Relaxed structures: Si0.6875Ge0.3125/Si0.3125Ge0.6875 on Si(110)

Each layer is strained to the substrate's lattice, and an alloy is one quasirandom cell.

Bulk Si0.3125Ge0.6875, strained in its (110) plane (22 Ge and 10 Si atoms), relaxed in r2SCAN+rVV10:
32
Lattice="7.682 0 0 0 10.864 0 0 0 7.9874" pbc="T T T"
Si 0.022 0.002 1.028
Ge 1.892 4.086 1.001
Ge 5.791 4.079 1.005
Ge 3.849 5.467 1.004
Si 7.676 5.469 1.002
Si 1.916 9.519 1.031
Ge 5.765 9.495 1.003
Si 3.818 10.846 1.005
Si 0.002 1.314 2.972
Ge 3.839 1.316 2.97
Ge 1.892 2.723 3.014
Ge 5.79 2.699 2.98
Ge 0.002 6.807 2.968
Ge 3.839 6.829 2.996
Si 1.916 8.186 2.962
Si 5.766 8.182 3.013
Ge 7.653 0.002 4.96
Ge 5.765 4.047 4.985
Si 1.915 4.055 4.987
Ge 3.814 5.443 4.984
Ge 0.026 5.451 4.988
Ge 1.911 9.468 4.963
Si 5.772 9.45 4.988
Ge 3.87 10.84 4.989
Ge 0.006 1.301 7.012
Ge 3.834 1.308 7.017
Ge 1.916 2.742 6.968
Ge 5.765 2.717 7.003
Ge 3.863 6.81 6.986
Ge 7.66 6.784 7.015
Ge 1.911 8.199 7.028
Si 5.772 8.188 6.971

A superlattice of the two layers (64 Ge and 64 Si atoms), relaxed in r2SCAN:
128
Lattice="7.682 0 0 0 10.864 0 0 0 31.5945" pbc="T T T"
Si 1.944 4.085 0.97
Si 5.737 4.054 1.02
Si 3.851 5.412 0.975
Ge 7.673 5.425 1.027
Si 1.916 9.528 1.018
Si 5.766 9.496 0.969
Si 3.847 10.841 1.018
Si 7.677 10.846 0.989
Si 3.862 1.318 2.944
Si 7.661 1.338 2.896
Ge 1.923 2.706 2.915
Si 5.759 2.679 2.91
Ge 3.837 6.815 2.89
Si 1.897 8.179 2.934
Si 5.786 8.17 2.918
Si 0.005 6.819 2.96
Ge 7.68 -0.001 4.878
Si 1.885 4.08 4.869
Ge 5.803 4.059 4.852
Ge 3.821 5.429 4.872
Si 0.023 5.481 4.883
Si 1.936 9.481 4.884
Si 5.747 9.476 4.873
Si 3.844 10.825 4.86
Ge 3.837 1.293 6.836
Ge 1.895 2.732 6.833
Si 0.002 6.813 6.822
Si 1.9 8.18 6.847
Si 5.784 8.175 6.833
Si 0.005 1.319 6.866
Ge 5.786 2.708 6.862
Ge 3.842 6.806 6.862
Si 1.937 4.085 8.786
Si 5.746 4.066 8.81
Si 3.845 5.41 8.785
Ge 7.679 5.457 8.798
Si 1.907 9.5 8.798
Si 5.777 9.496 8.787
Si 3.841 10.822 8.816
Si 0.001 10.857 8.792
Si 3.862 1.317 10.735
Si 7.662 1.344 10.706
Ge 1.922 2.709 10.73
Si 5.76 2.688 10.702
Ge 3.839 6.809 10.703
Si 1.896 8.173 10.734
Si 5.787 8.169 10.733
Si 0.004 6.815 10.763
Ge 7.678 0 12.682
Si 1.884 4.08 12.682
Ge 5.802 4.054 12.655
Ge 3.821 5.427 12.689
Si 0.022 5.475 12.687
Si 1.933 9.489 12.676
Si 5.749 9.479 12.682
Si 3.845 10.829 12.658
Ge 3.83 1.296 14.637
Ge 1.886 2.721 14.632
Ge 5.794 2.684 14.65
Si 0.008 6.808 14.629
Ge 3.835 6.845 14.65
Si 1.889 8.199 14.643
Si 5.794 8.171 14.632
Si 0.01 1.301 14.681
Si 0.029 0.015 16.639
Ge 1.882 4.091 16.632
Ge 5.8 4.096 16.609
Si 0 5.506 16.581
Ge 3.842 5.468 16.631
Si 1.906 9.494 16.615
Ge 5.774 9.498 16.633
Si 3.811 10.83 16.61
Si 0.003 1.317 18.59
Ge 3.837 1.318 18.571
Ge 1.888 2.728 18.642
Ge 5.793 2.708 18.587
Ge 0.001 6.809 18.576
Ge 3.839 6.831 18.621
Si 1.914 8.188 18.568
Si 5.768 8.187 18.64
Ge 7.65 0.007 20.578
Ge 5.763 4.047 20.602
Si 1.915 4.058 20.614
Ge 3.814 5.447 20.61
Ge 0.024 5.452 20.599
Ge 1.911 9.473 20.57
Si 5.771 9.454 20.612
Ge 3.871 10.848 20.601
Ge 0.006 1.304 22.633
Ge 3.833 1.311 22.636
Ge 1.915 2.747 22.594
Ge 5.765 2.721 22.626
Ge 3.863 6.815 22.611
Ge 7.659 6.788 22.628
Ge 1.911 8.205 22.64
Si 5.771 8.193 22.595
Si 0.022 0.005 24.635
Ge 1.89 4.091 24.614
Ge 5.792 4.082 24.619
Ge 3.848 5.471 24.617
Si 7.674 5.475 24.606
Si 1.915 9.522 24.634
Ge 5.764 9.499 24.614
Si 3.817 10.849 24.611
Si 0.002 1.311 26.58
Ge 3.837 1.318 26.578
Ge 1.888 2.724 26.626
Ge 5.792 2.698 26.595
Ge 0.002 6.812 26.571
Ge 3.838 6.838 26.605
Si 1.915 8.194 26.568
Si 5.767 8.188 26.624
Ge 7.652 0.004 28.573
Si 1.916 4.057 28.599
Ge 5.764 4.052 28.598
Ge 3.814 5.448 28.589
Ge 0.025 5.456 28.592
Ge 1.914 9.464 28.578
Si 5.768 9.45 28.602
Ge 3.87 10.843 28.599
Ge 0 1.323 30.614
Ge 3.84 1.308 30.631
Ge 5.758 2.745 30.636
Ge 1.924 2.757 30.591
Ge 3.872 6.773 30.62
Ge 7.652 6.794 30.616
Ge 1.924 8.182 30.641
Si 5.759 8.197 30.594
